Relaxed surfaces of RuMn6NbAs2 (P4mm)

Miller indices refer to the conventional cell with roughly a = 3.8 Å, c = 10.4 Å. A slab's termination, or an adsorbate's site, needn't be the most stable one. Unless it was free, the lattice is the bulk crystal's, which may come from another functional.

A (001) slab (2 As, 6 Mn, 1 Nb and 1 Ru atoms, net moment 0.8 μB), relaxed in r2SCAN with the first 2 atoms held:
10
Lattice="3.6707 0 0 0 3.8054 0 0 0 23.3035" pbc="T T F"
Ru 0 0 11.713
Mn 1.835 1.903 11.676
Mn 1.835 1.903 7.633
As 0 0 7.807
Mn 1.835 0 9.705
Mn 0 1.903 9.83
Mn 0 1.903 13.621
Mn 1.835 0 13.664
As 1.835 1.903 15.676
Nb 0 0 15.758

A (001) slab with H added as an adsorbate (8 As, 1 H, 24 Mn, 4 Nb and 4 Ru atoms, net moment 3.3 μB), relaxed in r2SCAN with the first 24 atoms held:
41
Lattice="0 7.6107 0 -7.3415 -3.8054 0 0 0 23.3035" pbc="T T F"
Mn -5.506 -1.903 6.383
Mn -5.506 1.903 6.383
Mn -1.835 1.903 6.383
Mn -1.835 5.708 6.383
As -3.671 0 6.557
As 0 0 6.557
As -3.671 3.805 6.557
As 0 3.805 6.557
Mn -5.506 0 8.455
Mn -1.835 0 8.455
Mn -5.506 3.805 8.455
Mn -1.835 3.805 8.455
Mn -3.671 -1.903 8.58
Mn -3.671 1.903 8.58
Mn 0 1.903 8.58
Mn 0 5.708 8.58
Mn -5.506 -1.903 10.426
Mn -5.506 1.903 10.426
Mn -1.835 1.903 10.426
Mn -1.835 5.708 10.426
Ru -3.671 0 10.463
Ru 0 0 10.463
Ru -3.671 3.805 10.463
Ru 0 3.805 10.463
Mn -3.671 -1.903 12.372
Mn -5.5 0 12.415
Mn -1.857 0 12.418
Mn -3.671 1.903 12.372
Mn 0 1.919 12.37
Mn -5.485 3.805 12.418
Mn -1.842 3.805 12.415
Mn 0 5.691 12.37
As -5.51 -1.91 14.423
As -5.51 1.91 14.423
As -1.832 1.896 14.423
As -1.832 5.715 14.423
Nb -3.681 0 14.506
Nb -3.66 3.805 14.506
Nb 0 3.805 14.508
Nb 0 0 14.581
H 0 0 16.376

A (001) slab with S added as an adsorbate (8 As, 24 Mn, 4 Nb, 4 Ru and 1 S atoms, net moment 3.2 μB), relaxed in r2SCAN with the first 24 atoms held:
41
Lattice="0 7.6107 0 -7.3415 -3.8054 0 0 0 23.3035" pbc="T T F"
Mn -5.506 -1.903 6.383
Mn -5.506 1.903 6.383
Mn -1.835 1.903 6.383
Mn -1.835 5.708 6.383
As -3.671 0 6.557
As 0 0 6.557
As -3.671 3.805 6.557
As 0 3.805 6.557
Mn -5.506 0 8.455
Mn -1.835 0 8.455
Mn -5.506 3.805 8.455
Mn -1.835 3.805 8.455
Mn -3.671 -1.903 8.58
Mn -3.671 1.903 8.58
Mn 0 1.903 8.58
Mn 0 5.708 8.58
Mn -5.506 -1.903 10.426
Mn -5.506 1.903 10.426
Mn -1.835 1.903 10.426
Mn -1.835 5.708 10.426
Ru -3.671 0 10.463
Ru 0 0 10.463
Ru -3.671 3.805 10.463
Ru 0 3.805 10.463
Mn -3.671 -1.902 12.372
Mn -5.502 0.001 12.415
Mn -1.838 0 12.424
Mn -3.67 1.902 12.372
Mn 0 1.918 12.364
Mn -5.503 3.805 12.427
Mn -1.841 3.806 12.411
Mn 0 5.693 12.364
As -5.519 -1.936 14.355
As -5.519 1.936 14.355
As -1.821 1.868 14.352
As -1.822 5.743 14.352
Nb -3.724 0 14.515
Nb -3.609 3.805 14.515
Nb -0.006 3.807 14.511
Nb -0.002 -0.001 14.978
S 0 0.001 17.155

A (001) slab with S added as an adsorbate (8 As, 24 Mn, 4 Nb, 4 Ru and 1 S atoms, net moment 3.7 μB), relaxed in r2SCAN with the first 24 atoms held:
41
Lattice="0 7.6107 0 -7.3415 -3.8054 0 0 0 23.3035" pbc="T T F"
Mn -5.506 -1.903 6.383
Mn -5.506 1.903 6.383
Mn -1.835 1.903 6.383
Mn -1.835 5.708 6.383
As -3.671 0 6.557
As 0 0 6.557
As -3.671 3.805 6.557
As 0 3.805 6.557
Mn -5.506 0 8.455
Mn -1.835 0 8.455
Mn -5.506 3.805 8.455
Mn -1.835 3.805 8.455
Mn -3.671 -1.903 8.58
Mn -3.671 1.903 8.58
Mn 0 1.903 8.58
Mn 0 5.708 8.58
Mn -5.506 -1.903 10.426
Mn -5.506 1.903 10.426
Mn -1.835 1.903 10.426
Mn -1.835 5.708 10.426
Ru -3.671 0 10.463
Ru 0 0 10.463
Ru -3.671 3.805 10.463
Ru 0 3.805 10.463
Mn -7.308 -1.907 12.363
Mn -3.704 -1.899 12.363
Mn -5.506 0 12.436
Mn -1.835 0 12.447
Mn -7.308 1.907 12.363
Mn -3.704 1.899 12.363
Mn -5.506 3.805 12.436
Mn -1.835 3.805 12.372
As -1.835 2.002 14.185
As -1.835 5.608 14.185
As -5.506 -1.903 14.473
Nb -7.326 -0.001 14.524
As -5.506 1.902 14.473
Nb -3.686 3.805 14.524
Nb -3.494 0 14.72
Nb -0.177 0 14.72
S -1.835 0 16.498

A (001) slab (8 As, 24 Mn, 4 Nb and 4 Ru atoms, net moment 3.2 μB), relaxed in r2SCAN with the first 24 atoms held:
40
Lattice="0 7.6107 0 -7.3415 -3.8054 0 0 0 23.3035" pbc="T T F"
Mn -5.506 -1.903 6.383
Mn -5.506 1.903 6.383
Mn -1.835 1.903 6.383
Mn -1.835 5.708 6.383
As -3.671 0 6.557
As 0 0 6.557
As -3.671 3.805 6.557
As 0 3.805 6.557
Mn -5.506 0 8.455
Mn -1.835 0 8.455
Mn -5.506 3.805 8.455
Mn -1.835 3.805 8.455
Mn -3.671 -1.903 8.58
Mn -3.671 1.903 8.58
Mn 0 1.903 8.58
Mn 0 5.708 8.58
Mn -5.506 -1.903 10.426
Mn -5.506 1.903 10.426
Mn -1.835 1.903 10.426
Mn -1.835 5.708 10.426
Ru -3.671 0 10.463
Ru 0 0 10.463
Ru -3.671 3.805 10.463
Ru 0 3.805 10.463
Mn -5.506 0 12.418
Mn -1.835 0 12.415
Mn -3.669 1.903 12.373
Mn -0.001 1.903 12.373
Mn -5.506 3.805 12.418
Mn -1.835 3.805 12.418
Mn -3.669 5.708 12.373
Mn -0.001 5.708 12.373
As -5.506 -1.903 14.436
As -5.506 1.902 14.436
As -1.835 1.905 14.435
As -1.835 5.706 14.436
Nb -7.34 -0.001 14.514
Nb -3.668 0 14.514
Nb -0.002 0 14.514
Nb -3.672 3.805 14.514
